Relaxed structures: amorphous Al54La46 oxynitride with 5% N

A learned potential made each cell by melting and quenching, and DFT then relaxed it at 0 K.

A cell of the glass, with its volume free (Al22La19N3O57), relaxed in r2SCAN+rVV10:
101
Lattice="11.3656 0 0 0 11.3656 0 0 0 11.3656" pbc="T T T"
O 9.641 6.513 0.144
Al 4.637 6.572 0.314
O 10.489 9.488 0.393
O 10.518 2.091 1.343
O 11.249 4.569 1.43
O 0.492 7.193 1.392
La 5.387 9.482 1.401
N 1.951 9.514 1.521
Al 1.753 0.001 1.589
La 3.301 3.418 1.573
Al 0.19 8.927 1.629
O 7.663 9.314 1.647
Al 10.477 6.112 1.685
La 9.23 0.264 1.796
O 3.316 0.917 1.77
O 7.638 1.752 1.927
O 4.776 7.102 2.024
Al 11.158 3.201 2.531
O 5.264 3.138 2.811
O 0.622 0.324 2.925
La 2.514 7.256 2.887
O 1.419 2.827 3.015
Al 6.99 2.784 3.137
O 10.692 8.991 3.194
O 3.188 4.981 3.335
N 9.786 6.363 3.374
O 5.624 10.051 3.611
O 7.636 4.346 3.7
La 5.601 5.671 3.755
La 4.67 0.882 3.914
La 8.156 8.913 3.866
Al 1.665 1.414 4.088
O 10.222 3.429 4.086
Al 9.183 4.922 4.308
Al 10.774 7.528 4.345
O 9.022 11.101 4.27
O 6.809 1.71 4.536
O 2.56 11.225 4.596
O 1.096 7.615 4.728
O 3.864 7.337 4.795
Al 3.169 4.09 4.86
O 6.785 7.336 4.905
La 0.251 10.409 4.919
O 3.027 2.34 4.98
Al 7.948 0.672 5.318
O 0.443 1.466 5.439
Al 10.475 2.597 5.645
O 4.741 4.455 5.615
La 5.119 8.986 5.617
O 9.932 8.38 5.729
O 2.084 4.608 6.108
O 9.342 5.263 6.084
O 6.915 10.895 6.197
O 9.083 1.709 6.29
La 2.425 6.779 6.688
O 11.141 3.54 6.969
La 7.425 6.31 7.146
O 0.63 9.584 7.224
La 1.861 2.498 7.271
Al 10.704 8.351 7.344
Al 4.9 4.6 7.361
Al 10.628 5.157 7.352
O 0.082 6.732 7.352
O 6.786 8.546 7.439
O 3.463 9.058 7.452
O 4.772 6.375 7.644
Al 7.474 10.153 7.692
O 6.538 4.307 7.871
O 9.111 10.781 7.889
Al 9.141 1.206 8.011
Al 2.125 9.963 8.093
O 2.323 0.319 8.343
O 3.882 3.579 8.426
O 10.634 1.532 8.887
O 7.699 1.616 8.887
O 10.173 8.425 9.029
O 10.379 5.15 9.137
O 2.102 5.685 9.091
La 5.05 8.318 9.118
O 6.665 10.262 9.295
O 7.819 6.506 9.434
O 1.645 9.189 9.683
Al 3.159 4.49 9.834
La 10.962 10.717 9.794
La 6.51 3.489 10.043
Al 7.16 0.424 10.071
La 0.553 6.94 10.105
Al 8.998 5.502 10.203
La 3.421 0.965 10.364
O 2.143 3.179 10.545
O 5.738 1.285 10.686
La 10.957 2.997 10.712
O 8.621 3.919 10.762
La 8.371 8.565 10.842
O 4.034 10.073 10.783
O 8.611 11.187 10.881
N 4.451 4.842 11.133
O 3.163 7.472 11.183
O 5.935 7.738 11.157
Al 2.601 9.143 11.206
O 1.243 0.426 11.287

A cell of the glass, with its volume free (Al22La19N3O57), relaxed in r2SCAN+rVV10:
101
Lattice="11.2164 0 0 0 11.2164 0 0 0 11.2164" pbc="T T T"
O 3.578 7.272 0.051
O 9.475 6.529 0.258
Al 8.705 4.914 0.386
Al 8.715 10.663 0.423
O 4.266 9.94 0.517
Al 2.634 10.868 0.461
Al 5.664 11.033 0.496
O 2.599 1.393 0.679
Al 11.153 6.752 0.704
O 0.268 8.433 1.015
O 7.135 10.204 1.033
O 7.144 5.388 1.068
La 11.066 1.52 1.311
Al 5.848 2.725 1.554
O 1.503 3.602 1.59
O 5.56 1.004 1.745
La 7.474 7.656 1.748
Al 3.006 2.655 1.797
O 4.422 3.693 1.786
O 9.717 10.789 1.845
O 9.479 4.264 1.929
O 2.303 10.397 2.215
O 0.332 6.088 2.254
La 3.07 7.858 2.398
O 5.32 7.69 2.718
Al 1.445 4.844 2.825
O 6.809 3 2.973
Al 8.464 3.368 3.092
O 9.386 1.885 3.206
La 7.437 0.208 3.26
Al 10.163 5.374 3.295
O 2.883 5.644 3.349
La 10.389 9.151 3.415
Al 2.265 0.378 3.53
O 2.957 2.056 3.452
O 9.369 6.922 3.569
O 0.538 0.83 3.656
O 7.703 9.1 3.656
O 0.347 4.667 4.235
O 8.91 4.435 4.444
La 4.616 4.167 4.497
Al 10.275 1.119 4.562
O 3.326 8.165 4.763
O 5.778 10.981 4.825
La 5.634 8.526 4.89
O 9.543 10.818 5.023
O 0.772 8.857 5.056
N 2.79 11.138 5.209
O 7.913 1.993 5.506
Al 2.397 9.4 5.641
Al 4.428 0.512 5.694
Al 9.054 3.273 5.797
O 2.792 4.376 5.79
La 1.467 6.231 5.753
La 8.33 6.697 5.8
O 10.545 2.277 5.917
O 5.91 5.958 5.886
O 4.462 2.244 6.039
La 1.859 2.316 6.037
La 7.388 0.154 6.721
O 10.297 7.143 6.731
O 7.238 8.848 6.652
O 8.879 4.272 7.2
La 10.958 9.524 7.226
N 2.432 9.08 7.448
O 4.829 11.155 7.356
Al 5.87 5.866 7.67
O 0.52 0.341 8.004
O 1.146 5.497 7.991
O 9.014 10.747 8.147
O 7.494 6.564 8.209
Al 3.726 10.116 8.302
O 2.315 2.215 8.363
O 6.119 4.275 8.425
La 9.961 1.66 8.618
O 7.534 2.097 8.582
Al 7.83 3.921 8.6
O 4.505 6.347 8.613
La 4.667 2.204 8.659
La 10.202 6.081 8.898
La 7.329 8.77 8.992
La 2.44 7.277 9.073
O 4.814 9.046 9.168
O 0.108 8.337 9.272
Al 1.552 0.779 9.365
O 3.111 11.181 9.629
La 1.655 3.922 10.036
N 9.004 4.131 9.978
O 6.133 0.427 10.142
O 0.391 1.946 10.22
O 3.809 3.737 10.159
Al 7.332 1.72 10.313
O 0.837 6.004 10.646
O 9.302 9.418 10.628
Al 11.079 9.287 10.737
La 5.325 5.311 10.817
Al 4.743 8.484 10.807
O 6.317 7.769 10.919
O 0.964 10.697 10.859
O 8.83 1.082 10.983
O 6.452 2.956 11.148

A cell of the glass, with its volume free (Al22La19N3O57), relaxed in r2SCAN+rVV10:
101
Lattice="11.4197 0 0 0 11.4197 0 0 0 11.4197" pbc="T T T"
La 9.058 3.058 0.216
Al 2.644 1.64 0.256
La 4.071 10.309 0.433
N 2.215 3.361 0.455
O 2.181 8.972 0.457
O 7.996 5.084 0.811
Al 0.503 9.193 0.913
O 8.848 9.992 0.921
Al 0.578 3.879 1.048
O 11.36 10.896 1.183
La 10.103 6.441 1.335
O 8.502 1.127 1.423
O 5.859 2.128 1.382
Al 4.644 7.521 1.548
Al 7.451 8.932 1.494
O 6.328 10.456 1.488
O 10.942 2.559 1.598
O 6.376 7.428 1.645
Al 9.708 11.287 1.64
O 2.88 0.619 1.684
Al 6.835 0.741 1.868
O 0.617 5.363 2.003
O 3.99 6.032 2.122
La 3.827 3.752 2.414
O 0.087 8.304 2.447
O 4.134 8.792 2.692
O 8.322 8.449 3.015
La 6.954 5.637 3.146
La 0.678 1.075 3.151
La 1.898 6.88 3.239
O 9.777 11.292 3.417
O 9.247 5.679 3.507
O 6.771 0.785 3.643
O 5.699 3.874 3.808
La 3.955 0.191 3.897
O 2.638 2.302 3.853
Al 8.29 0.21 4.333
O 2.376 4.963 4.447
Al 4.565 8.461 4.403
O 1.832 10.745 4.36
La 10.517 9.12 4.451
O 6.079 7.629 4.595
Al 7.634 8.419 4.657
O 0.219 2.662 4.908
Al 1.798 3.405 4.977
O 3.223 7.582 5.051
O 7.935 10.099 5.122
Al 9.198 5.812 5.245
O 4.511 9.914 5.394
La 6.477 2.516 5.519
O 8.625 1.354 5.594
O 0.533 7.674 5.621
O 7.78 4.797 5.711
O 4.486 1.455 5.809
N 8.814 7.538 5.753
O 10.486 5.257 6.321
La 2.027 9.527 6.392
O 11.07 10.515 6.541
O 2.47 3.402 6.607
La 3.349 5.861 6.625
La 10.145 2.852 6.652
Al 3.305 1.922 6.989
Al 11.349 6.66 6.953
La 8.837 10.636 7.319
O 5.431 4.531 7.411
Al 7.184 4.779 7.395
Al 8.469 7.466 7.579
La 5.409 9.873 7.633
O 2.636 0.407 7.661
O 6.77 0.449 7.815
O 7.756 3.182 7.809
O 3.773 8.06 7.768
O 1.266 6.174 7.984
O 7.439 8.822 8.002
O 10.219 7.502 8.11
O 0.308 2.528 8.319
O 7.692 6.093 8.406
O 9.396 1.175 8.554
O 3.981 2.373 8.589
Al 7.695 1.657 8.691
O 1.14 9.192 8.71
La 0.273 0.256 8.804
Al 4.638 4.004 8.931
O 3.45 5.262 9.128
Al 3.482 0.704 9.313
Al 11.052 8.541 9.277
La 1.32 4.137 9.426
O 9.865 9.911 9.441
O 4.192 10.491 9.507
La 2.736 7.689 9.731
O 1.964 0.772 10.298
O 7.257 1.874 10.357
O 5.561 3.981 10.424
La 6.608 6.323 10.717
O 4.295 1.325 10.878
Al 9.338 9.118 10.935
Al 5.732 2.34 11.069
O 10.948 4.474 11.096
N 10.939 8.176 11.087
O 4.618 7.8 11.214
O 8.004 8.033 11.25

A cell of the glass, with its volume free (Al22La19N3O57), relaxed in r2SCAN+rVV10:
101
Lattice="11.3472 0 0 0 11.3472 0 0 0 11.3472" pbc="T T T"
O 2.781 1.972 0.131
O 4.071 8.292 0.082
O 4.072 5.191 0.357
La 9.316 6.574 0.436
Al 7.527 9.99 0.37
Al 7.703 2.821 0.478
O 6.986 6.475 0.523
Al 3.205 9.759 0.519
La 10.39 11.296 0.558
Al 3.402 6.781 0.706
O 1.496 9.491 0.66
La 4.962 1.204 0.81
O 9.289 2.129 0.815
O 10.902 4.663 0.774
O 11.161 7.585 1.345
O 8.161 11.25 1.419
O 6.434 9.085 1.479
Al 2.083 2.064 1.735
O 6.657 3.072 1.845
O 1.836 3.759 1.962
Al 6.767 7.376 1.972
O 3.898 10.399 2.047
O 0.536 1.283 2.157
O 2.84 6.925 2.368
O 8.391 7.698 2.653
Al 5.502 9.946 2.668
O 3.368 1.583 2.841
O 10.533 10.188 2.81
O 5.999 0.266 2.953
O 8.846 4.605 3.035
O 5.634 6.559 2.979
Al 7.769 0.334 3.074
La 11.072 3.805 3.076
La 1.163 8.26 3.127
Al 7.5 3.458 3.358
Al 9.261 9.057 3.43
Al 0.272 0.086 3.462
La 3.325 4.819 3.508
Al 3.3 11.318 3.548
O 8.364 1.863 3.676
O 1.754 10.567 3.67
O 5.152 9.089 4.088
O 8.088 10.223 4.058
O 1.201 4.813 4.442
Al 5.226 7.398 4.428
O 10.182 8.119 4.612
O 11.234 0.898 4.93
N 6.62 4.012 4.869
La 8.455 5.982 4.927
O 4.094 11.315 5.1
O 3.841 6.663 5.24
O 6.566 7.376 5.549
O 1.444 8.31 5.513
La 5.325 2.067 5.606
O 3.601 3.713 5.703
La 9.257 1.997 5.942
La 6.576 9.839 5.94
O 9.922 4.227 6.018
Al 11.129 8.531 6.046
O 7.287 0.725 6.359
Al 2.843 7.653 6.35
Al 0.454 0.237 6.537
La 5.404 5.158 6.746
O 10.742 10.133 6.71
Al 3.631 10.635 6.669
La 1.469 4.016 6.815
O 3.984 8.909 6.887
O 2.018 11.048 7.068
O 7.735 5.804 7.231
O 10.724 7.414 7.328
N 0.3 1.8 7.476
O 2.193 6.664 7.632
O 5.867 3.15 7.755
N 4.757 0.041 7.914
O 7.339 8.882 8.009
La 9.428 4.721 8.313
Al 7.353 7.132 8.332
O 8.987 2.295 8.38
Al 0.656 6.883 8.467
La 6.777 1.224 8.694
O 2.689 3.367 8.776
Al 10.563 1.631 8.899
O 0.28 5.215 8.88
O 5.731 6.69 8.867
La 9.654 9.21 8.853
La 2.656 1.13 9.023
La 5.011 9.286 9.299
O 8.69 6.856 9.454
O 10.307 0.03 9.604
O 0.209 8.082 9.726
O 11.197 2.62 10.233
La 5.941 5.008 10.524
O 6.532 10.713 10.484
O 3.688 10.888 10.645
O 6.371 2.415 10.734
O 8.496 4.154 10.83
La 1.789 4.314 10.752
O 1.948 6.656 11.063
O 9.024 9.254 11.195
Al 10.082 3.409 11.29
Al 0.855 7.981 11.338

A cell of the glass, with its volume free (Al23La18N3O57), relaxed in r2SCAN+rVV10:
101
Lattice="11.3631 0 0 0 11.3631 0 0 0 11.3631" pbc="T T T"
O 7.004 6.915 0.013
O 6.219 4.004 0.074
O 5.205 10.078 0.099
O 10.794 10.802 0.205
La 5.562 0.884 0.347
O 1.665 5.992 0.255
Al 9.54 9.632 0.397
La 3.232 8.752 0.478
O 7.997 10.41 0.72
N 9.021 3.67 0.954
La 2.713 4.077 1.309
Al 7.287 3.955 1.45
O 0.944 8.327 1.487
O 4.005 1.926 1.616
Al 0.782 6.583 1.629
O 10.461 5.966 1.704
Al 6.427 7.017 1.667
O 4.776 7.471 1.977
O 0.427 3.251 2.096
O 9.683 9.023 2.06
Al 10.251 4.201 2.181
O 6.673 2.601 2.428
O 7.132 5.546 2.436
O 3.228 10.198 2.424
Al 7.981 9.973 2.496
O 7.241 8.304 2.672
Al 11.338 9.08 2.698
O 4.352 4.29 2.807
Al 4.936 2.645 2.876
O 6.558 11.011 3.02
O 1.438 5.934 3.122
La 4.987 9.265 3.527
O 0.585 10.523 3.497
Al 0.577 2.31 3.616
La 9.03 6.85 3.579
Al 2.325 11.064 3.626
O 10.372 1.521 3.7
O 2.088 1.426 3.795
O 9.671 4.346 3.827
O 11.093 7.989 4.049
O 8.937 10.613 3.956
La 7.478 1.353 4.312
Al 10.56 11.307 4.382
O 5.221 2.363 4.591
La 5.664 5.068 4.554
Al 0.816 6.683 4.583
O 3.194 10.494 5.099
O 0.691 3.153 5.18
Al 10.611 4.137 5.315
O 10.918 5.858 5.533
O 4.821 7.151 5.473
O 7.713 7.556 5.612
O 3.606 4.736 5.699
O 1.974 7.341 5.686
La 3.164 2.485 5.914
O 5.851 9.684 5.873
O 7.366 4.579 5.978
Al 3.338 6.383 6.201
N 10.792 11.087 6.161
Al 6.133 7.982 6.294
La 8.655 9.875 6.332
Al 4.338 10.482 6.48
O 7.902 0.918 6.786
O 9.884 3.678 6.848
La 1.158 9.585 6.754
O 4.779 0.722 6.966
La 9.092 6.14 7.133
O 9.97 8.306 7.315
O 2.007 0.31 7.551
La 11.315 1.711 7.554
La 7.646 3.217 7.72
O 3.661 9.368 7.662
O 3.337 6.506 7.96
O 5.994 7.739 8.02
O 2.135 3.261 8.077
O 5.118 3.211 8.245
Al 4.234 7.931 8.45
Al 8.115 0.464 8.548
Al 5.185 1.386 8.502
O 8.208 10.117 8.645
O 7.888 5.201 8.966
Al 10.33 8.308 9.043
O 9.37 1.566 9.067
O 10.682 6.563 9.09
O 0.238 9.465 9.068
Al 3.518 3.085 9.165
Al 2.485 0.414 9.274
O 6.662 1.021 9.347
La 1.36 5.318 9.325
O 0.791 0.954 9.782
N 3.888 1.399 9.765
La 5.577 5.452 9.909
O 4.48 7.694 10.15
O 11.096 3.97 10.23
La 6.758 9.001 10.232
O 3.402 4.35 10.344
Al 0.597 10.612 10.322
O 2.326 10.37 10.387
O 9.368 8.395 10.532
La 9.293 5.651 10.832
La 10.396 2.047 11.183

A cell of the glass, with its volume free (Al22La19N3O57), relaxed in r2SCAN+rVV10:
101
Lattice="11.2376 0 0 0 11.2376 0 0 0 11.2376" pbc="T T T"
O 4.887 1.255 0.196
O 4.556 9.116 0.331
O 7.63 2.003 0.397
O 1.916 2.061 0.425
O 6.991 10.561 0.59
Al 2.327 3.719 0.908
O 4.119 3.854 0.928
Al 6.374 0.9 1.006
O 0.06 7.943 1.13
La 9.967 5.713 1.167
O 10.173 1.918 1.381
La 8.413 8.903 1.69
O 7.603 4.771 1.795
Al 4.803 8.58 2.044
O 6.232 7.57 2.051
O 3.371 7.572 2.219
O 1.943 10.249 2.171
Al 0.532 9.122 2.347
La 0.712 1.226 2.538
O 10.363 10.259 2.453
La 8.433 2.749 2.638
O 2.003 3.652 2.635
O 6.31 1.436 2.654
O 9.052 7.034 2.886
O 10.667 4.717 3.025
O 4.787 9.982 3.067
La 4.436 3.115 3.24
Al 3.179 10.484 3.491
La 6.75 5.889 3.625
O 3.069 1.015 3.68
O 7.978 10.061 3.782
Al 0.851 4.147 3.881
O 4.518 5.296 3.891
O 0.735 8.268 3.852
Al 9.834 10.611 4.202
O 9.314 1.125 4.392
O 6.632 3.337 4.397
La 2.914 6.978 4.485
O 0.475 2.547 4.578
O 0.368 10.934 4.629
La 6.414 0.514 4.905
La 10.405 6.774 4.861
O 2.811 9.656 5.012
N 1.329 5.339 5.135
Al 7.907 9.026 5.238
O 7.46 7.32 5.332
Al 10.181 2.316 5.426
O 9.241 3.84 5.434
O 9.677 9.198 5.406
Al 1.01 9.457 5.492
La 2.129 1.047 5.916
Al 7.548 3.516 5.88
O 0.927 7.821 6.22
O 4.534 1.194 6.302
O 6.844 9.91 6.305
O 7.557 1.879 6.603
Al 1.999 4.875 6.771
Al 7.023 6.531 6.919
O 2.231 3.148 7.029
N 6.903 4.723 7.036
O 1.267 10.415 7.05
O 10.405 1.918 7.104
O 3.651 5.466 7.103
La 4.824 3.31 7.601
O 5.676 7.442 7.589
La 4.455 9.857 7.566
O 8.631 6.88 7.653
Al 8.821 1.417 7.759
Al 1.256 7.618 7.898
O 1.08 5.766 8.118
La 9.318 4.759 8.247
Al 4.179 6.748 8.247
N 2.937 8.079 8.424
La 8.291 9.009 8.623
O 8.866 11.149 8.565
O 0.074 8.68 8.731
Al 1.246 10.142 8.839
O 2.857 11.11 8.96
La 1.293 2.187 9.1
O 8.614 2.509 9.118
O 5.993 10.042 9.169
O 3.511 2.855 9.455
O 11.064 3.849 9.61
O 0.364 0.225 9.763
Al 0.683 5.313 9.815
O 4.428 6.189 9.918
O 6 3.569 10.004
O 10.878 6.622 10.259
Al 7.661 3.21 10.367
O 8.347 4.851 10.433
Al 11.088 8.426 10.573
O 1.509 9.264 10.63
O 7.165 8.035 10.682
La 9.545 0.494 10.78
Al 4.605 2.864 10.785
Al 6.094 9.44 10.762
O 9.59 9.365 10.772
O 1.696 5.088 11.234
La 6.324 5.929 11.159
La 2.781 7.363 11.164
La 2.952 11.111 11.214
